Relaxed point defects in Sn2TeSe (Pmc21)

Each is one defect in a periodic cell, named by the atoms that it adds and removes. Nearby atoms may have rearranged, and its site needn't be the most stable one. Unless it was free, the lattice is the bulk crystal's, which may come from another functional.

Sn in place of one Se atom (Se11Sn25Te12, charge -1, atomic moments summing to 0.6 μB), relaxed in r2SCAN+rVV10:
48
Lattice="-4.2628 9.4494 0 -8.5256 -9.4494 0 0 -4.7247 11.8654" pbc="T T T"
Sn -4.158 0.491 0.031
Sn -8.341 -8.943 0.142
Sn -8.409 -4.251 0.056
Sn -4.14 -4.209 0.054
Sn -8.466 0.459 0.095
Sn -4.164 5.167 0.071
Sn -6.5 -7.853 2.722
Sn -6.506 -3.201 2.896
Sn -2.208 -3.2 2.906
Sn -6.47 1.521 2.892
Sn -2.245 1.519 2.878
Te -4.316 -5.851 2.974
Te -8.644 -5.849 2.99
Sn -10.753 -3.197 2.965
Te -8.604 -1.158 3.14
Te -4.352 -1.162 3.069
Te -0.091 -1.13 3.102
Te -4.344 3.587 3.05
Sn -6.387 -8.077 5.613
Se -6.379 -3.564 5.609
Se -10.637 -3.542 5.646
Se -2.167 -3.546 5.606
Se -6.327 1.287 5.607
Se -2.193 1.26 5.598
Sn -8.397 -5.389 5.928
Sn -4.322 -5.386 5.9
Sn -8.592 -9.935 6.041
Sn -4.248 -0.506 6.01
Sn -4.257 4.228 6.021
Sn -8.425 -0.435 6.111
Sn -10.66 -1.499 8.708
Sn -2.129 -1.53 8.732
Sn -10.698 -6.235 8.796
Sn -6.421 -6.249 8.8
Sn -6.43 -1.523 8.765
Sn -6.383 3.266 8.831
Te -8.491 -12.991 9.003
Te -8.555 -8.279 9.023
Te -4.225 -8.238 9.007
Te -8.539 -3.563 8.999
Te -4.266 -3.584 8.973
Te -4.272 1.167 9.004
Se -6.292 -10.661 11.428
Se -10.578 -6.017 11.512
Se -6.308 -5.977 11.525
Se -2.043 -5.957 11.528
Se -6.329 -1.276 11.509
Se -2.049 -1.278 11.473

Sn in place of one Te atom (Se12Sn25Te11, charge -2), relaxed in r2SCAN+rVV10:
48
Lattice="-4.2628 9.4494 0 -8.5256 -9.4494 0 0 -4.7247 11.8654" pbc="T T T"
Sn -8.418 0.452 0.011
Sn -8.379 -8.986 0.096
Sn -4.115 -4.264 0.075
Sn -4.152 0.489 0.061
Sn -4.147 5.18 0.085
Sn -6.551 -3.243 2.786
Sn -6.506 -7.936 2.877
Sn -10.774 -3.187 2.876
Sn -2.22 -3.194 2.925
Sn -6.498 1.541 2.889
Sn -2.243 1.496 2.888
Te -4.373 -1.159 3.048
Te -8.619 -5.888 3.08
Te -4.368 -5.866 3.094
Te -8.618 -1.158 3.066
Te -0.1 -1.117 3.083
Te -4.351 3.578 3.089
Se -6.355 -8.2 5.587
Se -10.638 -3.516 5.588
Se -6.452 -3.486 5.56
Se -2.161 -3.495 5.617
Se -6.397 1.219 5.598
Se -2.184 1.24 5.611
Sn -8.508 -5.274 6.017
Sn -8.513 -0.517 6.03
Sn -4.254 -0.539 6.006
Sn -4.344 -5.201 6.123
Sn -4.226 4.241 6.115
Sn -8.515 -9.84 6.236
Sn -10.605 -6.399 8.694
Sn -6.502 -6.313 8.686
Sn -6.426 -1.557 8.753
Sn -10.721 -1.398 8.794
Sn -2.082 -1.438 8.817
Sn -6.391 3.226 8.774
Sn -8.509 -8.334 8.95
Te -8.502 -12.932 8.994
Te -4.222 -8.25 8.998
Te -8.547 -3.575 8.977
Te -4.225 -3.512 8.992
Te -4.301 1.146 9.009
Se -10.579 -5.997 11.43
Se -6.282 -5.966 11.432
Se -6.256 -10.696 11.5
Se -2.025 -5.947 11.473
Se -6.3 -1.296 11.477
Se -2.033 -1.236 11.528
Sn -8.36 -8.893 11.811

Sn in place of one Te atom (Se12Sn25Te11, charge -1, atomic moments summing to 0.6 μB), relaxed in r2SCAN+rVV10:
48
Lattice="-4.2628 9.4494 0 -8.5256 -9.4494 0 0 -4.7247 11.8654" pbc="T T T"
Sn -8.359 -9.013 0.043
Sn -4.168 0.478 0.027
Sn -4.102 -4.25 0.082
Sn -8.372 -4.242 0.051
Sn -4.146 5.181 0.089
Sn -6.522 -3.21 2.839
Sn -6.488 -7.898 2.885
Sn -10.747 -3.19 2.887
Sn -2.226 -3.191 2.925
Sn -2.249 1.528 2.873
Sn -6.493 1.559 2.88
Te -4.366 -1.143 3.038
Te -8.628 -5.864 3.082
Te -4.355 -5.84 3.104
Te -8.619 -1.133 3.054
Te -0.084 -1.135 3.068
Te -4.349 3.601 3.094
Se -6.39 -8.224 5.594
Se -10.656 -3.451 5.605
Se -6.435 -3.472 5.59
Se -2.147 -3.452 5.624
Se -6.41 1.229 5.588
Se -2.188 1.202 5.59
Sn -8.525 -5.228 6.026
Sn -4.29 -0.555 5.993
Sn -8.504 -0.525 6.008
Sn -8.539 -9.917 6.06
Sn -4.304 -5.188 6.113
Sn -4.228 4.268 6.102
Sn -10.629 -6.419 8.63
Sn -6.463 -6.334 8.698
Sn -6.421 -1.552 8.757
Sn -6.393 3.213 8.791
Te -8.569 -3.543 8.936
Sn -10.73 -1.39 8.902
Sn -2.068 -1.423 8.861
Te -8.505 -12.948 8.983
Sn -8.511 -8.348 9.021
Te -4.214 -3.506 8.967
Te -4.299 1.134 8.997
Te -8.488 1.173 8.995
Se -10.548 -6.04 11.381
Se -6.314 -5.98 11.418
Se -2.033 -5.965 11.491
Se -6.302 -1.287 11.479
Se -6.254 -10.714 11.583
Se -2.048 -1.27 11.562
Sn -8.43 -4.273 11.842
